Relaxed structures: amorphous SiO2/HfO2 with an oxide layer of 75% Ce and 25% Y

Each slab has the added oxide between SiO2 below and HfO2 above. Learned potentials melted, quenched and relaxed it. DFT then relaxed only its middle, for up to 12 steps.

A slab (Ce6Hf24O111Si24Y2), relaxed in r2SCAN:
167
Lattice="10.5 0 0 0 10.5 0 0 0 29" pbc="T T F"
O 7.251 0.693 5.024
O 4.544 0.043 5.107
O 0.292 7.362 5.054
O 9.718 9.804 5.139
O 3.735 7.748 5.249
O 1.915 9.595 5.179
O 5.562 2.706 5.497
O 0.119 4.393 5.472
Si 0.486 8.895 5.624
Si 3.477 9.357 5.629
Si 5.759 1.071 5.661
Si 8.717 0.44 5.755
O 9.642 1.796 5.754
O 4.323 5.068 5.754
Si 0.344 5.976 5.951
Si 3.5 6.407 6.211
Si 5.507 4.121 6.369
O 1.92 6.02 6.428
Si 10.071 3.192 6.466
O 6.832 5.11 6.501
O 9.479 6.137 6.88
O 8.721 3.647 7.231
O 8.28 10.356 7.227
O 5.866 0.78 7.257
O 0.529 8.757 7.258
O 3.595 9.379 7.258
Si 8.234 5.179 7.368
O 4.152 6.838 7.638
O 6.113 8.684 7.643
O 0.654 3.058 7.682
O 5.189 3.599 7.877
Si 6.819 10.139 7.91
Si 4.563 8.34 8.062
O 0.574 0.648 8.254
Si 0.458 9.596 8.63
O 7.429 5.266 8.784
Si 0.671 2.076 9.001
Si 6.266 4.107 9.12
O 9.537 9.259 9.336
O 7.093 10.345 9.473
O 4.483 8.646 9.645
O 1.58 8.928 9.567
O 7.197 2.862 9.697
O 1.993 2.172 9.929
O 9.853 2.222 10.014
Si 8.217 9.436 10.221
O 5.499 4.758 10.384
O 7.465 7.989 10.499
Si 8.525 2.976 10.637
O 8.882 4.55 10.912
O 3.718 0.339 11.056
Si 4.184 9.29 11.095
Si 2.949 1.778 11.206
O 4.218 2.768 11.223
Si 1.427 8.963 11.186
O 1.059 10.461 11.574
O 0.238 7.947 11.688
O 2.903 8.47 11.711
O 8.496 10.046 11.652
Si 4.865 4.13 11.765
Si 6.796 8.018 11.978
O 5.532 9.061 12.029
O 8.315 2.428 12.18
O 3.844 5.123 12.508
O 6.167 6.596 12.451
Y 9.886 0.819 12.582
O 2.19 2.188 12.602
Ce 7.961 5.225 12.637
O 6.13 3.793 12.796
O 8.163 7.861 12.945
Si 9.807 7.986 13.02
O 9.986 6.41 13.543
O 0.628 4.047 13.683
Si 1.54 2.704 14.002
O 10.35 9.161 13.969
O 5.51 1.103 14.084
Ce 4.373 6.551 14.07
Hf 7.092 2.282 14.151
O 3.559 8.675 14.327
O 8.427 0.814 14.4
O 0.555 1.49 14.392
O 8.189 4.179 14.456
Si 0.506 5.472 14.452
O 1.915 6.247 14.568
O 2.535 3.118 15.193
O 4.768 5.02 15.435
O 6.011 7.649 15.361
Ce 4.386 10.484 15.436
Ce 1.779 8.313 15.546
Ce 9.894 0.222 15.943
O 10.211 5.357 15.865
O 2.344 10.323 15.908
O 7.136 2.618 16.176
Hf 8.739 4.04 16.429
O 4.709 2.038 16.589
O 9.76 2.337 16.58
Hf 3.764 3.728 16.601
O 3.559 7.42 16.63
O 10.358 8.554 16.564
Ce 6.042 7.114 17.304
O 7.783 5.449 17.643
O 5.244 10.296 17.659
O 8.208 0.398 17.896
O 0.512 0.467 17.92
Hf 6.376 1.581 17.864
O 4.601 5.438 18.005
Y 9.723 7.04 18.003
O 1.244 6.252 18.171
O 9.858 4.163 18.279
O 2.747 3.809 18.376
O 7.697 8.103 18.409
Hf 3.074 6.957 18.508
Hf 9.819 2.013 18.62
O 2.473 8.82 18.829
O 7.88 2.74 18.997
O 5.265 2.674 19.08
O 4.85 7.902 19.19
Hf 1.075 4.541 19.495
O 10.041 8.636 19.489
Hf 8.208 9.665 19.549
Hf 4.484 9.813 19.531
Hf 8.078 4.626 19.6
Hf 1.061 10.011 19.585
O 0.778 2.648 19.718
Hf 4.511 4.318 19.689
O 6.345 0.152 20.015
O 6.282 5.369 20.102
O 9.745 5.703 20.141
O 2.87 0.419 20.163
O 9.697 0.561 20.169
O 2.862 5.635 20.176
O 1.064 4.439 21.781
O 4.564 4.436 21.779
O 8.061 4.439 21.782
O 1.065 9.689 21.778
O 4.562 9.685 21.78
O 8.061 9.688 21.777
O 1.064 1.715 21.974
O 4.563 1.712 21.975
O 8.062 1.715 21.973
O 1.062 6.964 21.973
O 4.563 6.961 21.974
O 8.062 6.963 21.974
Hf 2.812 0.598 22.265
Hf 6.312 0.598 22.265
Hf 9.813 0.601 22.261
Hf 2.812 5.848 22.263
Hf 6.312 5.848 22.265
Hf 9.812 5.849 22.265
Hf 1.064 3.184 23.365
Hf 4.564 3.183 23.363
Hf 8.063 3.183 23.365
Hf 1.064 8.434 23.361
Hf 4.563 8.431 23.363
Hf 8.063 8.434 23.361
O 2.814 4.475 23.736
O 6.31 4.474 23.737
O 9.813 4.477 23.738
O 2.812 9.725 23.737
O 6.313 9.725 23.736
O 9.812 9.727 23.731
O 2.813 2.034 23.792
O 6.314 2.034 23.791
O 9.813 2.036 23.789
O 2.812 7.283 23.788
O 6.313 7.284 23.79
O 9.813 7.287 23.789

A slab (Ce6Hf24O111Si24Y2), relaxed in r2SCAN:
167
Lattice="10.5 0 0 0 10.5 0 0 0 29" pbc="T T F"
O 6.674 5.241 5.167
O 9.338 4.465 5.308
O 5.724 2.921 5.412
O 8.583 6.984 5.397
O 5.652 0.36 5.541
O 3.814 4.537 5.622
O 0.122 8.522 5.639
O 7.84 9.416 5.635
O 0.932 2.723 5.684
Si 8.158 5.497 5.797
O 5.369 8.294 5.787
O 1.144 0.239 5.882
Si 5.435 4.437 5.866
O 3.397 1.702 5.975
O 3.029 6.829 6.003
Si 9.041 8.372 6.053
Si 5.002 1.686 6.157
Si 6.322 9.556 6.201
Si 0.051 3.935 6.262
Si 1.845 1.586 6.384
O 1.177 5.092 6.484
O 2.973 9.179 6.529
Si 1.333 9.261 6.486
Si 2.759 5.348 6.585
Si 4.019 7.942 6.619
O 5.596 4.886 7.428
O 8.157 5.403 7.424
O 5.412 1.902 7.703
O 9.838 3.473 7.656
O 8.956 8.503 7.675
O 6.14 9.698 7.819
O 1.737 1.59 8.004
O 0.969 8.95 8.042
O 4.577 7.365 8.056
O 3.217 5.222 8.168
Si 8.679 4.283 8.475
Si 4.744 5.787 8.481
O 9.903 0.354 8.737
Si 9.995 9.21 8.687
O 7.448 3.324 8.933
Si 6.211 2.314 9.065
Si 0.753 1.233 9.28
Si 6.234 9.945 9.399
O 6.776 0.933 9.679
O 9.409 4.881 9.796
O 0.3 2.656 9.899
O 5.406 5.756 9.896
O 9.708 8.361 10.08
O 7.241 8.944 10.142
O 4.807 9.706 10.143
O 5.252 2.979 10.199
O 1.482 0.508 10.498
Si 9.992 3.699 10.774
Si 8.351 8.146 10.967
Si 5.878 6.309 11.304
O 7.462 6.716 11.295
O 8.7 2.967 11.434
Si 4.734 9.22 11.69
Si 4.992 2.975 11.795
O 4.935 7.548 11.79
O 0.451 4.223 11.953
O 3.481 2.627 12.093
O 5.555 4.925 12.216
O 3.244 9.466 12.286
Y 2.115 0.922 12.489
O 8.751 8.472 12.478
O 5.764 9.935 12.684
O 6.065 2.328 12.794
O 2.196 5.978 12.904
Si 1.045 4.992 13.226
Ce 8.413 2.443 13.432
O 0.074 0.733 13.646
Y 2.803 7.791 13.72
Si 5.837 4.941 13.916
O 10.284 5.825 13.942
O 7.331 4.445 14.156
Ce 8.436 7.379 14.235
O 5.849 6.539 14.273
O 1.356 3.959 14.465
O 4.48 4.308 14.464
Ce 5.516 0.517 14.61
O 3.384 1.285 14.626
O 1.326 9.056 14.598
O 7.603 1.192 14.845
Si 0.166 10.197 14.896
O 6.883 8.781 15.216
O 4.177 9.149 15.171
O 9.288 3.125 15.387
O 9.336 9.396 15.39
Ce 3.384 3.106 15.809
Hf 10.308 4.729 15.783
O 3.339 6.7 15.769
O 5.459 2.433 15.912
Hf 5.207 7.611 15.91
O 8.806 6.238 15.961
O 0.84 0.409 16.22
Ce 2.459 9.603 16.745
Ce 7.497 2.63 16.833
O 6.224 0.251 17.003
Hf 7.868 9.461 16.96
O 1.342 4.681 17.142
O 6.705 4.627 17.437
O 6.664 7.6 17.389
O 8.776 0.736 17.566
O 3.647 0.922 17.619
O 3.997 4.479 17.592
O 1.459 7.848 17.58
O 9.344 4.441 17.681
O 4.196 8.008 17.702
Hf 2.77 6.148 17.848
O 9.101 8.021 17.866
Hf 8.096 6.112 17.995
O 1.192 2.441 18.827
O 6.452 2.495 18.836
Hf 5.609 0.686 18.94
O 1.315 10.181 18.866
Hf 10.073 0.941 19.066
Hf 0.278 4.325 19.113
Hf 5.406 4.356 19.061
Hf 5.559 7.801 19.215
Hf 0.126 7.944 19.162
O 6.703 9.503 19.152
Hf 2.647 1.151 19.318
O 1.389 6.077 19.361
O 6.664 6.098 19.471
O 4.134 6.127 19.564
O 9.426 6.177 19.614
O 4.035 2.607 19.701
O 9.36 2.725 19.703
O 4.04 9.937 19.684
O 9.506 9.649 19.76
O 0.141 0.93 21.305
O 5.389 0.922 21.3
O 0.134 4.439 21.302
O 5.383 4.425 21.295
O 0.142 7.944 21.312
O 5.391 7.92 21.303
O 2.86 0.928 21.497
O 8.11 0.929 21.501
O 2.854 4.428 21.488
O 8.106 4.434 21.495
O 2.86 7.931 21.5
O 8.112 7.933 21.507
Hf 3.97 2.679 21.777
Hf 9.22 2.684 21.782
Hf 3.974 6.178 21.779
Hf 9.224 6.183 21.791
Hf 3.975 9.679 21.784
Hf 9.228 9.683 21.796
Hf 1.387 0.932 22.89
Hf 6.636 0.927 22.888
Hf 1.386 4.432 22.885
Hf 6.632 4.428 22.883
Hf 1.392 7.933 22.895
Hf 6.637 7.926 22.892
O 0.086 2.691 23.256
O 2.53 2.683 23.307
O 5.335 2.678 23.254
O 7.777 2.68 23.307
O 0.093 6.187 23.265
O 2.536 6.178 23.306
O 5.339 6.171 23.257
O 7.782 6.176 23.316
O 0.092 9.691 23.276
O 2.535 9.684 23.312
O 5.34 9.675 23.261
O 7.782 9.68 23.318

A slab (Ce6Hf24O111Si24Y2), relaxed in r2SCAN:
167
Lattice="10.5 0 0 0 10.5 0 0 0 29" pbc="T T F"
O 9.456 5.36 5.081
O 6.75 5.894 5.102
O 4.896 7.964 5.077
O 4.37 0.25 5.377
O 0.571 7.324 5.377
O 1.628 4.806 5.463
O 4.18 5.397 5.535
O 2.514 9.02 5.478
Si 5.356 6.507 5.696
O 6.089 2.103 5.844
O 3.513 2.834 5.822
Si 0.357 5.767 5.816
Si 4.083 9.208 5.801
O 0.042 10.028 5.831
Si 8.049 5.33 5.907
Si 1.043 8.726 6.037
Si 3.06 4.377 6.136
Si 4.574 1.642 6.195
O 7.927 3.803 6.416
O 8.487 1.21 6.613
Si 7.349 2.369 6.824
Si 9.803 0.37 7.035
O 8.207 6.273 7.228
O 5.62 6.753 7.278
O 0.142 5.611 7.437
O 4.476 9.098 7.382
O 1.114 8.47 7.63
O 0.369 1.413 7.74
O 4.504 1.344 7.8
O 2.906 4.525 7.759
Si 4.758 7.742 8.216
O 9.441 9.755 8.164
Si 9.351 6.058 8.342
O 6.78 2.412 8.36
O 3.315 7.041 8.382
Si 0.017 8.71 8.787
Si 5.489 1.668 9.034
Si 2.923 5.587 8.979
O 9.62 7.412 9.13
Si 0.811 1.671 9.287
O 1.156 3.24 9.279
O 9.438 4.887 9.471
O 5.588 8.103 9.549
O 5.861 0.268 9.706
O 2.028 0.75 9.852
O 1.529 5.666 9.856
Si 0.438 4.475 10.017
O 4.093 5.141 9.999
O 4.829 2.604 10.167
O 0.689 9.124 10.165
O 10.064 1.557 10.366
Si 6.204 9.352 10.391
O 7.838 9.342 10.562
Si 1.912 9.943 10.867
Si 4.241 3.863 10.995
O 3.155 8.998 11.184
O 8.08 2.896 11.459
O 0.061 3.95 11.537
Si 9.642 2.578 11.569
O 2.835 3.594 11.745
O 5.794 9.332 11.948
O 5.256 4.303 12.175
O 1.373 10.472 12.319
Ce 8.184 10.184 12.45
O 10.188 8.6 12.908
O 9.885 1.746 12.972
Y 4.156 8.341 13.027
Ce 6.837 3.313 13.183
O 7.089 1.104 13.408
Si 0.934 9.487 13.543
Ce 2.441 4.363 13.74
Ce 9.154 6.757 13.8
O 7.498 8.539 13.821
O 0.804 6.054 14.074
O 8.871 3.725 14.197
O 7.327 5.647 14.187
O 2.285 8.822 14.211
O 4.133 6.353 14.301
Si 9.951 2.539 14.447
O 0.932 3.088 14.701
O 0.271 10.334 14.746
O 3.688 2.979 14.842
O 5.075 9.32 14.907
Si 6.643 8.954 15.154
O 6.581 3.124 15.401
O 9.724 7.955 15.492
O 9.401 1.706 15.752
Si 4.056 6.019 15.901
O 7.546 10.163 15.859
O 2.596 5.18 15.951
O 9.509 5.508 16.036
Hf 7.56 4.87 16.055
Hf 0.723 6.475 16.093
O 6.727 7.669 16.135
Y 3.182 9.26 16.433
Hf 9.8 9.848 16.388
Hf 7.236 1.661 16.565
O 5.178 5.052 16.646
Ce 3.481 2.808 16.879
O 3.867 7.28 16.89
O 1.087 8.348 17.056
O 3.137 0.765 17.37
O 8.246 3.364 17.393
O 0.525 0.506 17.519
O 5.591 1.684 17.672
O 7.553 5.921 17.81
O 8.579 0.849 17.905
Hf 10.029 2.398 17.928
O 1.234 5.933 17.98
O 1.453 2.994 18.052
Hf 6.997 7.906 18.076
O 8.677 8.825 18.189
O 5.598 9.255 18.442
O 2.782 9.246 18.945
O 3.464 4.07 18.997
Hf 1.385 7.761 19.09
Hf 1.723 0.391 19.193
Ce 5.034 5.389 19.197
Hf 5.143 0.469 19.276
O 10.025 3.96 19.334
Hf 1.504 4.689 19.446
Hf 8.372 5.105 19.481
Hf 8.917 10.336 19.581
O 6.683 4.152 19.678
O 0.238 9.359 19.665
O 10.274 1.385 19.843
O 3.378 1.345 19.937
O 2.984 6.532 19.881
O 6.872 6.857 19.911
O 6.94 0.883 19.962
O 10.371 6.539 19.967
O 1.561 0.117 21.554
O 5.071 0.117 21.555
O 8.562 0.116 21.558
O 1.561 5.368 21.554
O 5.068 5.368 21.556
O 8.562 5.365 21.558
O 1.56 2.641 21.747
O 5.063 2.643 21.748
O 1.563 7.892 21.746
O 5.065 7.892 21.75
O 8.56 2.641 21.754
O 8.563 7.891 21.752
Hf 3.313 1.528 22.038
Hf 6.812 1.525 22.043
Hf 10.31 1.526 22.041
Hf 3.313 6.778 22.038
Hf 6.814 6.776 22.042
Hf 10.312 6.777 22.04
Hf 1.562 4.112 23.136
Hf 5.063 4.112 23.138
Hf 8.561 4.112 23.141
Hf 1.564 9.362 23.136
Hf 5.066 9.362 23.139
Hf 8.565 9.361 23.141
O 3.314 0.155 23.506
O 6.813 0.152 23.517
O 10.313 0.154 23.513
O 3.311 5.404 23.508
O 6.812 5.402 23.515
O 10.311 5.404 23.512
O 3.31 2.964 23.562
O 6.809 2.962 23.568
O 10.313 2.964 23.565
O 3.313 8.214 23.563
O 6.814 8.211 23.567
O 10.316 8.214 23.564

A slab (Ce6Hf24O111Si24Y2), relaxed in r2SCAN:
167
Lattice="10.5 0 0 0 10.5 0 0 0 30" pbc="T T F"
O 3.771 7.743 5.464
O 9.585 5.311 5.568
O 9.933 0.17 5.742
O 9.465 2.635 5.691
O 1.26 6.575 5.741
O 5.697 9.625 5.745
O 1.648 9.165 5.842
O 7.476 1.032 6.105
O 9.752 8.157 6.121
O 6.062 6.858 6.236
Si 2.315 7.725 6.161
Si 10.224 6.617 6.306
Si 5.131 8.196 6.251
O 4.958 1.707 6.442
Si 9.016 1.282 6.459
Si 9.757 3.975 6.496
Si 0.182 9.459 6.458
Si 6.038 0.501 6.568
O 5.662 4.224 6.81
O 0.708 3.971 7.213
Si 4.71 3.021 7.38
O 3.136 3.356 7.408
Si 5.891 5.716 7.41
O 8.655 4.036 7.685
O 2.402 7.455 7.771
O 4.741 8.423 7.822
O 9.818 6.382 7.877
O 0.458 9.829 8.034
O 6.136 0.165 8.128
O 9.345 1.273 8.079
Si 1.774 3.389 8.278
O 4.539 5.926 8.301
O 7.151 5.95 8.399
Si 8.667 5.42 8.518
Si 3.788 7.325 8.578
O 1.317 1.88 8.709
Si 0.189 0.711 8.868
O 5.104 2.772 8.924
Si 5.951 1.33 9.351
O 1.921 4.519 9.458
O 7.327 1.627 10.103
O 9.051 5.254 10.073
O 3.18 7.019 10.077
O 4.984 0.539 10.444
O 10.327 0.457 10.395
Si 2.228 5.735 10.502
O 0.792 6.336 11.032
Si 9.684 6.131 11.272
O 8.804 7.518 11.415
Y 8.723 0.977 11.595
O 3.066 4.985 11.688
O 6.897 9.657 11.715
Si 5.569 0.166 11.887
Si 7.931 8.512 12.398
O 6.189 1.528 12.59
O 9.527 5.228 12.625
O 4.407 10.097 12.838
O 10.056 2.05 13.108
O 9.012 9.503 13.103
O 1.825 0.402 13.222
Si 3.47 4.736 13.213
O 6.567 4.12 13.338
O 4.138 3.242 13.435
O 7.053 7.619 13.398
Si 5.737 2.772 13.558
Si 3.091 10.018 13.793
O 4.309 5.954 13.92
O 2.641 8.471 13.887
Si 0.755 1.374 13.973
O 2.129 4.953 14.109
Ce 10.426 4.332 14.282
Ce 6.497 5.935 14.598
O 0.42 6.612 14.57
O 1.433 2.648 14.678
O 5.886 2.135 15.047
Ce 10.078 8.531 15.01
Hf 2.482 6.859 15.072
O 0.129 0.44 15.2
O 3.451 0.159 15.277
O 8.102 4.616 15.51
O 8.573 7.299 15.829
O 8.631 1.994 16.061
O 1.417 8.328 16.249
Ce 3.817 2.346 16.27
O 5.278 4.311 16.251
O 3.988 7.467 16.324
Si 9.615 0.811 16.492
Hf 7.031 3.036 16.63
O 8.842 9.88 16.569
O 0.072 4.873 16.739
O 6.439 6.521 16.856
O 2.584 5.53 16.964
Hf 8.737 5.676 17.145
O 1.982 3.001 17.19
Ce 3.136 9.401 17.242
Si 1.465 4.484 17.506
Y 7.238 8.65 17.489
Hf 4.634 5.859 17.576
O 5.803 2.011 17.74
O 10.483 1.194 17.775
O 3.487 1.18 18.007
O 7.925 4.131 18.198
O 5.054 9.129 18.221
O 8.451 7.08 18.469
O 4.516 4.165 18.886
O 1.95 9.91 18.967
O 1.151 4.277 19.076
Ce 1.205 1.764 19.447
O 4.735 6.771 19.36
O 7.864 9.289 19.446
Hf 4.88 1.955 19.598
O 1.121 7.074 19.612
O 7.964 1.759 19.745
O 5.407 0.249 20.331
Hf 8.155 3.748 20.331
Hf 4.83 8.845 20.285
O 10.401 0.142 20.448
Hf 8.173 7.082 20.412
Hf 1.116 8.866 20.433
O 6.882 5.489 20.543
O 9.435 5.45 20.475
O 3.026 2.251 20.602
Hf 4.847 5.069 20.632
Hf 8.437 0.154 20.663
Hf 1.054 5.435 20.686
O 6.092 3.089 20.885
O 9.979 2.895 20.97
O 2.998 8.432 21.03
O 2.962 5.471 21.093
O 6.414 8.004 21.079
O 9.781 8.125 21.099
O 1.149 4.158 22.613
O 4.654 4.157 22.607
O 8.153 4.158 22.61
O 1.154 9.409 22.623
O 4.656 9.41 22.623
O 8.157 9.412 22.625
O 1.153 1.631 22.811
O 4.654 1.63 22.81
O 8.153 1.631 22.818
O 1.155 6.883 22.811
O 4.655 6.883 22.806
O 8.154 6.886 22.812
Hf 2.903 2.747 23.093
Hf 6.403 2.746 23.095
Hf 9.903 2.749 23.099
Hf 2.905 8 23.104
Hf 6.404 8.001 23.103
Hf 9.905 8.001 23.105
Hf 1.153 0.165 24.206
Hf 4.653 0.164 24.207
Hf 8.154 0.163 24.21
Hf 1.153 5.412 24.197
Hf 4.654 5.41 24.192
Hf 8.152 5.41 24.195
O 2.903 1.314 24.628
O 6.4 1.312 24.631
O 9.905 1.313 24.632
O 2.905 4.119 24.563
O 6.402 4.116 24.564
O 9.9 4.118 24.57
O 2.905 6.559 24.625
O 6.401 6.557 24.624
O 9.903 6.559 24.625
O 2.903 9.371 24.577
O 6.405 9.368 24.579
O 9.906 9.37 24.581

A slab (Ce6Hf24O111Si24Y2), relaxed in r2SCAN:
167
Lattice="10.5 0 0 0 10.5 0 0 0 30" pbc="T T F"
O 0.125 0.099 5.5
O 0.422 7.996 5.557
O 2.744 9.601 5.706
O 8.546 9.056 5.803
O 8.246 1.367 5.924
Si 1.164 9.407 5.965
O 7.656 3.997 6.108
O 8.871 6.288 6.067
Si 9.131 0.048 6.206
Si 9.46 7.758 6.287
O 6.388 6.367 6.643
O 4.395 0.877 6.656
O 4.925 8.612 6.721
Si 7.702 5.45 6.843
Si 7.792 2.586 6.913
Si 3.871 9.848 6.891
O 3.899 6.18 7.364
Si 5.206 7.167 7.404
O 3.931 3.467 7.468
O 6.352 2.299 7.567
O 1.158 9.436 7.577
Si 4.771 2.083 7.699
O 9.299 10.493 7.836
O 9.624 7.905 7.923
O 8.867 2.793 8.125
Si 3.706 4.853 8.299
O 7.91 5.144 8.448
Si 10.282 9.322 8.383
O 3.472 9.816 8.479
O 2.251 5.004 8.998
O 5.641 7.363 8.969
O 4.45 1.598 9.213
Si 8.786 3.986 9.236
O 10.314 4.331 9.547
O 4.839 4.941 9.481
Si 3.794 0.213 9.782
O 0.025 9.618 9.943
Si 1.245 4.631 10.2
Si 5.417 6.306 10.165
O 2.382 0.298 10.613
O 8.016 3.698 10.616
O 4.956 10.085 10.724
O 6.804 6.056 10.954
O 1.049 5.908 11.135
Si 1.154 9.827 11.09
O 1.796 3.464 11.176
O 4.297 6.896 11.179
O 1.729 8.35 11.359
Si 7.326 4.701 11.686
Si 1.282 7.055 12.199
O 6.053 4.016 12.35
Si 5.287 9.892 12.29
O 0.452 10.25 12.477
O 6.578 8.904 12.607
Si 4.021 7.371 12.693
Si 1.728 3.097 12.77
O 8.493 5.153 12.758
O 4.039 8.995 12.89
O 0.378 2.217 13.017
O 10.363 7.218 12.975
O 5.607 0.737 13.075
O 3.087 2.335 13.237
O 2.572 6.841 13.195
Si 9.186 6.326 13.634
O 5.271 6.799 13.597
Si 0.217 0.763 13.723
O 1.577 4.387 13.746
Ce 5.147 2.819 13.839
Si 6.463 7.89 13.893
O 7.973 7.326 14.125
O 7.258 2.446 14.371
O 9.314 0.502 14.524
O 1.289 0.668 14.95
O 9.758 5.715 15.01
Ce 7.129 0.384 15.239
O 5.97 8.688 15.205
O 5.942 4.444 15.442
O 5.135 1.099 15.636
Ce 8.105 3.995 15.771
O 10.034 3.147 15.884
Ce 1.364 4.352 15.868
O 3.748 3.371 16.055
Ce 3.109 0.994 16.213
Si 4.818 4.479 16.641
O 4.04 5.884 16.614
O 0.076 9.266 16.61
Y 10.063 0.983 16.744
Ce 9.633 7.59 16.707
Y 4.503 7.917 16.77
O 7.798 2.062 16.889
O 7.923 6.032 16.939
O 7.87 9.609 16.9
O 1.142 6.09 16.987
O 2.965 9.466 17.01
O 1.586 2.3 17.064
O 5.684 4.246 18.059
O 5.971 7.771 18.463
O 0.77 0.607 18.73
O 6.056 0.626 18.663
O 3.304 0.915 18.696
O 0.59 4.168 18.741
O 8.656 0.7 18.813
O 8.277 4.142 18.787
O 3.08 4.213 18.773
O 3.27 7.594 18.76
O 8.551 7.697 18.801
O 0.719 7.776 18.771
Hf 7.283 2.3 18.903
Hf 7.267 5.982 18.86
Hf 1.992 9.406 18.936
Hf 7.274 9.482 18.92
Hf 1.805 5.934 19.004
Hf 1.864 2.496 19.114
Hf 4.636 0.719 20.202
O 5.696 2.566 20.226
Hf 4.487 4.22 20.205
O 5.693 5.886 20.226
Hf 9.733 4.176 20.27
Hf 4.62 7.676 20.254
Hf 9.925 0.634 20.363
Hf 9.886 7.734 20.355
O 5.725 9.401 20.413
O 0.427 5.94 20.503
O 0.434 2.429 20.56
O 0.532 9.431 20.595
O 3.204 9.48 20.597
O 8.405 2.415 20.703
O 3.202 2.467 20.739
O 3.17 5.948 20.721
O 8.402 5.943 20.663
O 8.448 9.444 20.698
O 4.314 0.695 22.373
O 9.566 0.696 22.385
O 4.314 4.202 22.378
O 9.565 4.198 22.386
O 4.313 7.694 22.375
O 9.566 7.693 22.385
O 1.787 0.695 22.571
O 7.039 0.696 22.575
O 1.784 4.198 22.566
O 7.04 4.197 22.575
O 1.784 7.692 22.572
O 7.038 7.696 22.578
Hf 2.903 2.447 22.853
Hf 8.156 2.446 22.866
Hf 2.904 5.946 22.858
Hf 8.156 5.948 22.869
Hf 2.902 9.444 22.855
Hf 8.154 9.446 22.867
Hf 0.321 0.694 23.966
Hf 5.564 0.695 23.96
Hf 0.322 4.195 23.967
Hf 5.568 4.196 23.963
Hf 0.319 7.693 23.97
Hf 5.564 7.695 23.964
O 4.271 2.447 24.327
O 9.526 2.446 24.34
O 4.27 5.954 24.336
O 9.523 5.951 24.346
O 4.271 9.447 24.328
O 9.527 9.447 24.339
O 1.469 2.448 24.382
O 6.713 2.446 24.387
O 1.468 5.941 24.389
O 6.712 5.944 24.391
O 1.469 9.442 24.388
O 6.713 9.446 24.391
